Relaxed structures from a DFT study of an adlayer of Me-amd on Ni-terminated δ-Ni2Si(100) (axes b < a < c)

They can include metastable forms and reference structures, such as a clean host or a free molecule. Learned potentials proposed many of the starting structures, and made any amorphous part.

A slab (32 C, 72 H, 16 N, 72 Ni and 36 Si atoms), relaxed in rev-vdW-DF2 with the first 48 atoms held:
228
Lattice="13.1821 0 0 -5.6624 11.904 0 0 0 25" pbc="T T F"
Ni -0.02 1.707 6
Ni 10.021 3.691 6
Ni 6.881 5.675 6
Ni 3.74 7.659 6
Ni 0.599 9.643 6
Ni -2.542 11.627 6
Ni 4.464 1.849 6.646
Ni 1.323 3.833 6.646
Ni -1.818 5.817 6.646
Ni 8.223 7.801 6.646
Ni 5.083 9.785 6.646
Ni 1.942 11.769 6.646
Si 8.826 1.8 6.872
Si 5.686 3.784 6.872
Si 2.545 5.768 6.872
Si -0.596 7.752 6.872
Si -3.737 9.736 6.872
Si 6.305 11.72 6.872
Si 2.235 1.8 7.232
Si -0.905 3.784 7.232
Si 9.136 5.768 7.232
Si 5.995 7.752 7.232
Si 2.854 9.736 7.232
Si -0.286 11.72 7.232
Ni 11.055 1.849 7.459
Ni 7.914 3.833 7.459
Ni 4.773 5.817 7.459
Ni 1.632 7.801 7.459
Ni -1.508 9.785 7.459
Ni -4.649 11.769 7.459
Ni 6.571 1.707 8.104
Ni 3.43 3.691 8.104
Ni 0.289 5.675 8.104
Ni -2.851 7.659 8.104
Ni 7.19 9.643 8.104
Ni 4.049 11.627 8.104
Ni 3.47 0.277 8.508
Ni 0.33 2.261 8.508
Ni 10.371 4.245 8.508
Ni 7.23 6.229 8.508
Ni 4.09 8.213 8.508
Ni 0.949 10.197 8.508
Ni 12.169 0.135 9.154
Ni 9.028 2.119 9.154
Ni 5.887 4.103 9.154
Ni 2.747 6.087 9.154
Ni -0.394 8.071 9.154
Ni -3.535 10.055 9.154
Si 4.673 2.178 9.366
Si 1.5 4.144 9.436
Si 8.453 8.115 9.368
Si 5.251 10.115 9.373
Si 7.819 0.186 9.457
Si -1.6 6.124 9.473
Si 1.208 0.135 9.73
Si 11.232 2.183 9.73
Si 4.972 6.088 9.73
Si 1.817 8.137 9.704
Si 8.075 4.1 9.792
Ni 6.185 8.069 9.818
Si -1.334 10.044 9.811
Ni 5.57 0.127 9.862
Ni 2.43 2.097 9.921
Ni 9.358 6.072 9.932
Ni 3.029 10.028 10.04
Ni -0.734 4.056 10.064
Ni 10.016 0.266 10.5
Ni 0.575 6.204 10.51
Ni 6.893 2.189 10.616
Ni -2.474 8.152 10.62
Ni 3.781 4.125 10.656
Ni 7.482 10.046 10.65
Ni 7.019 5.855 10.927
Ni 0.091 1.788 10.995
Ni 3.849 7.751 10.961
Ni 0.623 9.811 11.019
Ni -2.473 11.682 10.993
Ni 9.961 3.817 11.059
Ni 4.43 1.811 11.631
Ni 8.257 7.814 11.617
Ni 1.368 3.74 11.725
Si 2.562 5.784 11.739
Ni 5.032 9.782 11.65
Ni -1.73 5.721 11.807
Si 6.282 11.749 11.767
Ni 2.049 11.783 11.766
Ni 11.119 2.002 12.048
Ni 4.871 5.8 12.013
Ni 1.673 7.932 11.981
Ni -4.649 11.688 12.028
Si 6.027 7.784 12.084
Si -0.2 11.731 12.131
Si 2.236 1.692 12.249
Ni 7.695 3.894 12.204
Si 9.196 5.683 12.303
Ni -1.533 9.8 12.318
Si 5.454 3.609 12.471
Si -0.586 7.748 12.497
Si -3.822 9.65 12.553
Si 8.872 2.005 12.675
Ni 0.533 5.719 12.838
Si 2.882 9.847 12.805
Ni 4.21 11.786 12.845
Si -0.781 3.832 12.924
Ni 6.547 1.66 13.037
Ni -2.902 7.587 12.962
Ni 7.013 9.392 13.288
H 3.551 7.463 13.489
H -0.14 1.506 13.61
Ni 3.372 2.731 13.813
H 5.189 6.001 13.847
H 7.071 6.462 13.869
N 8.309 4.776 13.973
H -4.755 11.857 14.031
H 3.559 0.029 14.207
H 3.548 5.375 14.247
N -1.086 10.103 14.171
N 5.064 3.944 14.268
N -0.206 8.014 14.298
N 9.186 2.672 14.429
N -4.214 9.905 14.388
H 6.16 11.722 14.376
C 4.605 5.293 14.492
C 3.65 7.846 14.504
H 4.512 10.989 14.485
C -0.024 1.873 14.631
H -0.033 5.945 14.586
C 7.574 5.865 14.629
N 3 9.147 14.577
N -0.655 3.177 14.736
H 1.737 4.745 14.815
H 1.519 6.912 14.797
N -3.216 7.891 14.809
H 4.716 7.913 14.759
C -1.43 11.339 14.834
H 10.825 1.539 14.946
H 1.046 1.93 14.873
N 6.256 2.106 14.912
C 8.832 3.865 14.853
C -0.475 9.184 14.892
C -4.516 11.23 14.907
H 5.116 0.051 15.016
C 0.437 6.909 14.952
N 6.114 9.72 15.005
C 5.546 11.031 14.956
H 8.226 6.558 15.158
H 3.182 7.121 15.172
H 9.252 0.778 15.317
H -0.503 1.149 15.287
C 9.816 1.721 15.32
C 5.635 3.2 15.269
H 6.833 5.476 15.328
H -2.424 6.022 15.259
C -3.739 8.992 15.281
H -3.688 11.719 15.437
H 4.786 5.673 15.505
H 7.226 0.385 15.568
H 7.791 11.207 15.561
N 2.668 3.115 15.684
C 2.088 4.439 15.809
C -2.698 6.948 15.763
H -1.921 11.172 15.796
C 2.928 9.588 15.893
H 5.349 11.482 15.938
C 6.731 1.265 15.988
H 0.224 6.83 16.027
C -0.797 3.546 16.065
H 2.794 5.213 16.179
H -1.786 7.335 16.241
C 6.237 9.126 16.225
N 2.836 10.843 16.19
H 9.896 2.087 16.349
C 8.958 4.186 16.32
N 6.405 7.828 16.312
C -0.14 9.451 16.33
N -1.098 4.754 16.418
H 0.507 10.334 16.395
H 1.225 4.475 16.483
H 5.899 0.94 16.639
H 7.457 1.791 16.627
H 10.024 4.295 16.563
H 8.453 5.111 16.593
H 9.771 6.728 16.573
C 5.533 3.61 16.709
H 2.319 7.668 16.75
H 0.368 8.611 16.809
C -3.795 9.248 16.761
N 3.179 1.184 16.876
C 2.839 2.452 16.857
H 8.549 3.377 16.936
H 4.799 4.402 16.876
H -1.046 9.682 16.904
H 11.893 1.643 17.019
H 0.436 2.01 17.038
C 2.981 8.513 16.977
H -4.122 10.261 17.006
C -0.561 2.462 17.119
H 6.506 3.955 17.085
H 3.995 8.102 17.077
H 8.7 8.533 17.23
H -2.813 9.078 17.222
H 5.243 2.743 17.313
H 6.621 10.985 17.344
H 6.596 6.119 17.486
C 6.19 9.986 17.489
H 8.789 0.41 17.636
C 6.515 7.209 17.613
C 2.754 11.28 17.568
C -1.126 5.122 17.819
H -1.312 6.204 17.905
H 2.667 8.92 17.943
H 5.163 10.122 17.855
H 1.71 11.297 17.943
H -2.047 11.38 17.99
H -0.675 2.876 18.125
H 2.655 4.289 18.086
C 3.372 0.539 18.152
C 2.666 3.198 18.182
H 7.405 7.515 18.208
H -0.169 4.923 18.34
H 5.641 7.383 18.276
H 6.755 9.499 18.293
H 3.339 10.687 18.29
H -1.923 4.622 18.407
H 1.737 2.896 18.689
H 2.479 0.562 18.815
H 4.213 0.957 18.752
H 3.488 2.932 18.862

A slab (32 C, 72 H, 16 N, 72 Ni and 36 Si atoms), relaxed in rev-vdW-DF2 with the first 48 atoms held:
228
Lattice="13.1821 0 0 -5.6624 11.904 0 0 0 25" pbc="T T F"
Ni -0.02 1.707 6
Ni 10.021 3.691 6
Ni 6.881 5.675 6
Ni 3.74 7.659 6
Ni 0.599 9.643 6
Ni -2.542 11.627 6
Ni 4.464 1.849 6.646
Ni 1.323 3.833 6.646
Ni -1.818 5.817 6.646
Ni 8.223 7.801 6.646
Ni 5.083 9.785 6.646
Ni 1.942 11.769 6.646
Si 8.826 1.8 6.872
Si 5.686 3.784 6.872
Si 2.545 5.768 6.872
Si -0.596 7.752 6.872
Si -3.737 9.736 6.872
Si 6.305 11.72 6.872
Si 2.235 1.8 7.232
Si -0.905 3.784 7.232
Si 9.136 5.768 7.232
Si 5.995 7.752 7.232
Si 2.854 9.736 7.232
Si -0.286 11.72 7.232
Ni 11.055 1.849 7.459
Ni 7.914 3.833 7.459
Ni 4.773 5.817 7.459
Ni 1.632 7.801 7.459
Ni -1.508 9.785 7.459
Ni -4.649 11.769 7.459
Ni 6.571 1.707 8.104
Ni 3.43 3.691 8.104
Ni 0.289 5.675 8.104
Ni -2.851 7.659 8.104
Ni 7.19 9.643 8.104
Ni 4.049 11.627 8.104
Ni 3.47 0.277 8.508
Ni 0.33 2.261 8.508
Ni 10.371 4.245 8.508
Ni 7.23 6.229 8.508
Ni 4.09 8.213 8.508
Ni 0.949 10.197 8.508
Ni 12.169 0.135 9.154
Ni 9.028 2.119 9.154
Ni 5.887 4.103 9.154
Ni 2.747 6.087 9.154
Ni -0.394 8.071 9.154
Ni -3.535 10.055 9.154
Si 8.443 8.127 9.335
Si 4.673 2.179 9.365
Si 1.504 4.144 9.437
Si 5.249 10.113 9.379
Si 7.822 0.189 9.472
Si -1.594 6.122 9.452
Si 1.206 0.139 9.732
Si 11.228 2.176 9.74
Si 4.969 6.086 9.731
Si 1.817 8.135 9.706
Si 8.077 4.085 9.817
Ni 6.183 8.062 9.828
Si -1.337 10.044 9.811
Ni 5.574 0.132 9.863
Ni 2.427 2.096 9.921
Ni 9.35 6.079 9.86
Ni -0.729 4.054 10.05
Ni 3.028 10.024 10.045
Ni 10.013 0.254 10.506
Ni 0.577 6.201 10.507
Ni 6.902 2.21 10.643
Ni -2.478 8.142 10.613
Ni 7.467 10.066 10.637
Ni 3.785 4.122 10.657
Ni 7.019 5.82 10.942
Ni 0.07 1.787 11.005
Ni 9.99 3.827 11.046
Ni 3.845 7.744 10.965
Ni 0.616 9.806 11.02
Ni -2.471 11.689 10.991
Ni 4.432 1.82 11.629
Ni 8.238 7.847 11.575
Ni 1.366 3.733 11.726
Si 2.556 5.778 11.738
Ni 5.04 9.767 11.655
Ni -1.718 5.733 11.775
Ni 2.049 11.767 11.78
Si 6.275 11.755 11.774
Ni 4.868 5.79 12.019
Ni 1.666 7.923 11.983
Ni -4.651 11.683 12.03
Ni 11.08 1.997 12.069
Si 9.185 5.755 12.137
Si 6.024 7.762 12.097
Si -0.212 11.721 12.126
Si 2.231 1.684 12.244
Ni 7.779 3.901 12.323
Ni -1.55 9.794 12.312
Si 5.505 3.606 12.456
Si -0.597 7.745 12.488
Si -3.834 9.642 12.56
Si 8.87 1.959 12.821
Ni 0.522 5.709 12.835
Si 2.881 9.819 12.815
Si -0.795 3.818 12.922
Ni 4.21 11.752 12.86
Ni 6.535 1.628 13.043
Ni -2.923 7.576 12.954
Ni 7.017 9.344 13.316
H 3.602 7.455 13.477
H -0.154 1.485 13.606
Ni 3.352 2.737 13.804
H 5.193 5.969 13.852
H 7.08 6.343 13.917
H -4.772 11.831 14.051
H 3.503 0.002 14.203
N 8.13 4.551 14.158
H 3.539 5.341 14.212
N -1.118 10.091 14.166
N 5.051 3.906 14.251
N -0.237 8.004 14.292
N -4.241 9.875 14.396
H 6.151 11.672 14.394
C 4.592 5.255 14.476
C 3.648 7.808 14.505
H 4.504 10.938 14.496
C -0.037 1.854 14.626
N 9.144 2.536 14.571
H -0.063 5.936 14.584
N 2.992 9.104 14.582
N -0.666 3.159 14.73
C 7.54 5.758 14.715
H 1.72 4.755 14.809
H 1.489 6.907 14.783
N -3.251 7.855 14.8
H 4.7 7.866 14.816
C -1.468 11.328 14.825
H 1.034 1.91 14.866
N 6.205 2.05 14.909
C 0.409 6.901 14.945
C -0.51 9.172 14.888
C -4.539 11.198 14.924
H 5.071 0.055 14.982
C 8.723 3.723 15.012
N 6.104 9.667 15.024
C 5.537 10.977 14.97
H 10.836 1.472 15.081
H 3.146 7.064 15.126
H -2.511 5.958 15.22
H 8.267 6.422 15.178
H -0.515 1.13 15.284
C 5.602 3.154 15.259
C -3.769 8.951 15.283
H 9.293 0.654 15.465
C 9.822 1.617 15.453
H 6.776 5.531 15.461
H 4.751 5.626 15.495
H -3.712 11.682 15.458
H 7.192 0.336 15.562
H 7.767 11.174 15.575
N 2.646 3.121 15.674
C -2.741 6.889 15.738
C 2.073 4.447 15.802
H -1.938 11.162 15.797
C 2.896 9.527 15.903
C 6.694 1.214 15.983
H 0.203 6.826 16.021
H 5.34 11.423 15.952
C -0.802 3.532 16.06
H 2.784 5.218 16.169
H -1.806 7.246 16.192
N 2.781 10.776 16.217
C 6.219 9.085 16.252
C -0.185 9.434 16.329
N -1.112 4.739 16.408
N 6.386 7.789 16.355
H 0.433 10.336 16.402
H 9.89 1.992 16.48
C 8.914 4.081 16.465
H 1.212 4.486 16.478
H 5.869 0.884 16.641
H 7.421 1.746 16.613
H 9.741 6.684 16.563
C 5.51 3.573 16.696
H 9.986 4.222 16.654
H 8.398 5.004 16.73
H 2.3 7.592 16.737
C 2.816 2.454 16.845
H 0.351 8.607 16.799
C -3.826 9.194 16.765
N 3.138 1.182 16.858
H 4.776 4.364 16.865
H -1.098 9.627 16.906
H 11.918 1.635 17.04
H 0.458 2.01 17.018
C 2.956 8.438 16.973
H -4.133 10.211 17.018
C -0.539 2.458 17.116
H 8.554 3.284 17.129
H 6.486 3.924 17.057
H 3.974 8.032 17.065
H 8.651 8.489 17.223
H -2.849 8.999 17.228
H 5.231 2.709 17.31
H 6.631 10.943 17.36
C 6.16 9.961 17.505
H 6.543 6.091 17.55
C 2.671 11.19 17.599
H 8.659 0.335 17.683
C 6.483 7.184 17.663
C -1.126 5.115 17.808
H 5.128 10.139 17.835
H -1.331 6.194 17.891
H 2.643 8.831 17.945
H 1.626 11.156 17.97
H -2.104 11.371 17.968
C 3.331 0.533 18.133
H -0.633 2.88 18.121
H 2.651 4.291 18.077
C 2.66 3.2 18.172
H -0.157 4.936 18.315
H 5.614 7.385 18.325
H 7.381 7.479 18.253
H 6.683 9.467 18.333
H 3.279 10.614 18.317
H -1.903 4.603 18.412
H 4.181 0.939 18.727
H 1.735 2.901 18.689
H 2.443 0.569 18.801
H 3.488 2.93 18.843

A slab (32 C, 72 H, 16 N, 72 Ni and 36 Si atoms), relaxed in rev-vdW-DF2 with the first 48 atoms held:
228
Lattice="13.1821 0 0 -5.6624 11.904 0 0 0 25" pbc="T T F"
Ni -0.02 1.707 6
Ni 10.021 3.691 6
Ni 6.881 5.675 6
Ni 3.74 7.659 6
Ni 0.599 9.643 6
Ni -2.542 11.627 6
Ni 4.464 1.849 6.646
Ni 1.323 3.833 6.646
Ni -1.818 5.817 6.646
Ni 8.223 7.801 6.646
Ni 5.083 9.785 6.646
Ni 1.942 11.769 6.646
Si 8.826 1.8 6.872
Si 5.686 3.784 6.872
Si 2.545 5.768 6.872
Si -0.596 7.752 6.872
Si -3.737 9.736 6.872
Si 6.305 11.72 6.872
Si 2.235 1.8 7.232
Si -0.905 3.784 7.232
Si 9.136 5.768 7.232
Si 5.995 7.752 7.232
Si 2.854 9.736 7.232
Si -0.286 11.72 7.232
Ni 11.055 1.849 7.459
Ni 7.914 3.833 7.459
Ni 4.773 5.817 7.459
Ni 1.632 7.801 7.459
Ni -1.508 9.785 7.459
Ni -4.649 11.769 7.459
Ni 6.571 1.707 8.104
Ni 3.43 3.691 8.104
Ni 0.289 5.675 8.104
Ni -2.851 7.659 8.104
Ni 7.19 9.643 8.104
Ni 4.049 11.627 8.104
Ni 3.47 0.277 8.508
Ni 0.33 2.261 8.508
Ni 10.371 4.245 8.508
Ni 7.23 6.229 8.508
Ni 4.09 8.213 8.508
Ni 0.949 10.197 8.508
Ni 12.169 0.135 9.154
Ni 9.028 2.119 9.154
Ni 5.887 4.103 9.154
Ni 2.747 6.087 9.154
Ni -0.394 8.071 9.154
Ni -3.535 10.055 9.154
Si 8.443 8.128 9.334
Si 4.672 2.179 9.363
Si 1.504 4.144 9.438
Si 5.249 10.113 9.378
Si 7.822 0.189 9.473
Si -1.594 6.122 9.453
Si 1.206 0.139 9.732
Si 11.228 2.176 9.741
Si 4.97 6.087 9.73
Si 1.816 8.135 9.707
Si 8.077 4.085 9.819
Ni 6.183 8.062 9.827
Si -1.336 10.042 9.814
Ni 5.573 0.132 9.858
Ni 2.426 2.095 9.924
Ni 9.35 6.08 9.857
Ni -0.729 4.054 10.047
Ni 3.028 10.025 10.044
Ni 10.011 0.255 10.507
Ni 0.577 6.2 10.507
Ni 6.901 2.21 10.642
Ni -2.476 8.142 10.616
Ni 7.466 10.067 10.632
Ni 3.786 4.124 10.655
Ni 7.021 5.822 10.942
Ni 0.068 1.787 11.007
Ni 9.993 3.829 11.044
Ni 3.842 7.746 10.964
Ni 0.62 9.808 11.021
Ni -2.471 11.686 10.994
Ni 4.431 1.822 11.627
Ni 8.241 7.854 11.575
Ni 1.366 3.73 11.726
Si 2.554 5.778 11.737
Ni 5.04 9.767 11.653
Ni -1.719 5.735 11.776
Ni 2.05 11.772 11.784
Si 6.275 11.756 11.766
Ni 4.868 5.795 12.016
Ni 1.662 7.921 11.985
Ni -4.653 11.681 12.031
Ni 11.075 1.997 12.071
Si 9.184 5.758 12.132
Si 6.028 7.766 12.096
Si -0.212 11.726 12.117
Si 2.232 1.68 12.252
Ni 7.783 3.899 12.322
Ni -1.543 9.792 12.32
Si 5.505 3.611 12.451
Si -0.597 7.741 12.498
Si -3.831 9.647 12.574
Si 8.866 1.951 12.828
Ni 0.519 5.703 12.835
Si 2.874 9.819 12.814
Si -0.8 3.815 12.925
Ni 4.213 11.748 12.862
Ni 6.53 1.633 13.045
Ni -2.926 7.578 12.958
Ni 7.02 9.352 13.315
H 3.628 7.471 13.469
H -0.161 1.481 13.607
Ni 3.367 2.716 13.812
H 5.198 5.978 13.848
H 7.086 6.34 13.904
H -4.796 11.821 14.097
N 5.049 3.916 14.244
N 8.125 4.545 14.158
H 3.54 5.351 14.194
N -1.118 10.081 14.177
H -2.186 11.878 14.211
N -0.245 7.993 14.305
H 6.131 11.678 14.342
N -4.238 9.869 14.412
C 4.59 5.264 14.466
C 3.654 7.812 14.502
H 4.47 10.966 14.507
C -0.048 1.848 14.629
N 9.131 2.528 14.579
H -0.066 5.925 14.595
N 2.988 9.101 14.583
N -0.68 3.152 14.736
C 7.539 5.757 14.707
H 1.745 4.724 14.754
H 1.484 6.896 14.783
N -3.255 7.846 14.81
H 4.7 7.869 14.829
C -1.442 11.339 14.807
H 5.097 0.086 14.856
H 1.024 1.905 14.87
N 6.199 2.063 14.913
C -0.525 9.158 14.905
C 5.522 11 14.943
C 8.713 3.717 15.015
C 0.404 6.889 14.955
N 6.084 9.69 15.002
C -4.536 11.186 14.958
H 10.818 1.468 15.11
H 3.143 7.057 15.103
H -2.548 5.926 15.158
H 8.265 6.421 15.17
H -0.524 1.12 15.284
C 5.597 3.169 15.258
C -3.757 8.945 15.298
H 6.77 5.538 15.45
H 9.27 0.649 15.482
C 9.8 1.612 15.471
H 4.741 5.632 15.487
H -3.698 11.669 15.477
H 7.167 0.34 15.57
H 7.789 11.149 15.637
N 2.644 3.1 15.67
C -2.741 6.846 15.712
C 2.064 4.426 15.763
H -1.83 11.226 15.82
C 2.872 9.513 15.906
H 5.37 11.47 15.921
C 6.67 1.219 15.99
H 0.209 6.817 16.034
C -0.815 3.522 16.067
H 2.763 5.2 16.146
H -1.787 7.164 16.148
C 6.198 9.112 16.231
N 2.723 10.757 16.225
N 6.481 7.837 16.33
H 1.178 4.474 16.405
N -1.124 4.728 16.42
C -0.243 9.391 16.362
H 9.857 1.989 16.497
C 8.901 4.074 16.468
H 9.754 6.626 16.543
H 0.242 10.363 16.497
H 5.83 0.894 16.63
H 7.392 1.743 16.632
C 5.504 3.604 16.692
H 9.974 4.189 16.667
H 8.407 5.012 16.724
H 2.315 7.562 16.735
H 0.403 8.621 16.79
C -3.775 9.277 16.763
N 3.218 1.205 16.891
C 2.826 2.458 16.853
H 4.734 4.363 16.856
H -1.181 9.405 16.935
H -3.228 10.211 16.948
H 11.913 1.621 17.046
H 0.451 2.002 17.02
H 6.464 4.011 17.034
H 3.986 8.024 17.048
C 2.962 8.417 16.969
C -0.547 2.446 17.122
H 8.512 3.291 17.131
H 8.382 9.446 17.107
H 5.272 2.739 17.322
H -3.332 8.485 17.373
H 6.642 10.884 17.446
H 6.836 6.16 17.512
C 6.007 9.984 17.475
C 6.643 7.236 17.635
H 4.972 10.329 17.578
C 2.587 11.171 17.605
H 8.612 0.303 17.702
C -1.135 5.101 17.82
H -1.326 6.183 17.904
H 2.656 8.797 17.948
H 1.53 11.179 17.939
H -1.85 11.47 18.041
H -0.638 2.866 18.127
H 2.405 4.273 18.067
C 3.445 0.597 18.181
C 2.613 3.204 18.171
H 7.496 7.64 18.221
H -0.17 4.91 18.33
H 5.748 7.314 18.288
H 3.145 10.572 18.344
H -1.92 4.599 18.421
H 6.263 9.43 18.385
H 1.791 2.751 18.746
H 2.536 0.528 18.817
H 4.215 1.111 18.8
H 3.514 3.1 18.796

A slab (72 Ni and 36 Si atoms), relaxed in rev-vdW-DF2 with the first 48 atoms held:
108
Lattice="13.1821 0 0 -5.6624 11.904 0 0 0 25" pbc="T T F"
Ni -0.02 1.707 6
Ni 10.021 3.691 6
Ni 6.881 5.675 6
Ni 3.74 7.659 6
Ni 0.599 9.643 6
Ni -2.542 11.627 6
Ni 4.464 1.849 6.646
Ni 1.323 3.833 6.646
Ni -1.818 5.817 6.646
Ni 8.223 7.801 6.646
Ni 5.083 9.785 6.646
Ni 1.942 11.769 6.646
Si 8.826 1.8 6.872
Si 5.686 3.784 6.872
Si 2.545 5.768 6.872
Si -0.596 7.752 6.872
Si -3.737 9.736 6.872
Si 6.305 11.72 6.872
Si 2.235 1.8 7.232
Si -0.905 3.784 7.232
Si 9.136 5.768 7.232
Si 5.995 7.752 7.232
Si 2.854 9.736 7.232
Si -0.286 11.72 7.232
Ni 11.055 1.849 7.459
Ni 7.914 3.833 7.459
Ni 4.773 5.817 7.459
Ni 1.632 7.801 7.459
Ni -1.508 9.785 7.459
Ni -4.649 11.769 7.459
Ni 6.571 1.707 8.104
Ni 3.43 3.691 8.104
Ni 0.289 5.675 8.104
Ni -2.851 7.659 8.104
Ni 7.19 9.643 8.104
Ni 4.049 11.627 8.104
Ni 3.47 0.277 8.508
Ni 0.33 2.261 8.508
Ni 10.371 4.245 8.508
Ni 7.23 6.229 8.508
Ni 4.09 8.213 8.508
Ni 0.949 10.197 8.508
Ni 12.169 0.135 9.154
Ni 9.028 2.119 9.154
Ni 5.887 4.103 9.154
Ni 2.747 6.087 9.154
Ni -0.394 8.071 9.154
Ni -3.535 10.055 9.154
Si 7.808 0.186 9.354
Si 4.667 2.17 9.353
Si 1.526 4.155 9.353
Si -1.615 6.139 9.354
Si 8.427 8.122 9.352
Si 5.286 10.107 9.352
Si 1.19 0.144 9.789
Si 11.231 2.128 9.788
Si 8.09 4.112 9.788
Si 4.949 6.096 9.789
Si 1.809 8.08 9.788
Si -1.332 10.064 9.788
Ni 5.559 0.105 9.922
Ni 2.418 2.089 9.922
Ni -0.723 4.073 9.922
Ni 9.318 6.057 9.923
Ni 6.178 8.04 9.921
Ni 3.038 10.024 9.923
Ni 10.035 0.235 10.538
Ni 6.895 2.219 10.538
Ni 3.753 4.203 10.537
Ni 0.612 6.188 10.538
Ni -2.529 8.171 10.538
Ni 7.513 10.155 10.537
Ni 0.009 1.754 11.042
Ni 10.05 3.738 11.041
Ni 6.91 5.722 11.042
Ni 3.769 7.706 11.043
Ni 0.628 9.689 11.041
Ni -2.512 11.673 11.041
Ni 4.444 1.819 11.582
Ni 1.304 3.803 11.582
Ni -1.838 5.786 11.582
Ni 8.203 7.771 11.582
Ni 5.065 9.755 11.582
Ni 1.922 11.737 11.582
Ni 11.029 1.811 12.204
Ni 7.89 3.794 12.204
Ni 4.749 5.778 12.204
Ni 1.607 7.763 12.203
Ni -1.532 9.746 12.204
Ni -4.673 11.731 12.203
Si 8.77 1.711 12.299
Si 2.22 1.776 12.251
Si 5.631 3.696 12.303
Si -0.92 3.759 12.251
Si 2.49 5.681 12.303
Si 9.12 5.744 12.251
Si -0.652 7.663 12.299
Si 5.98 7.728 12.25
Si -3.791 9.649 12.302
Si 2.84 9.711 12.251
Si 6.25 11.633 12.303
Si -0.302 11.695 12.251
Ni 6.538 1.656 12.905
Ni 3.398 3.64 12.905
Ni 0.257 5.624 12.904
Ni -2.884 7.608 12.905
Ni 7.158 9.593 12.905
Ni 4.017 11.575 12.905
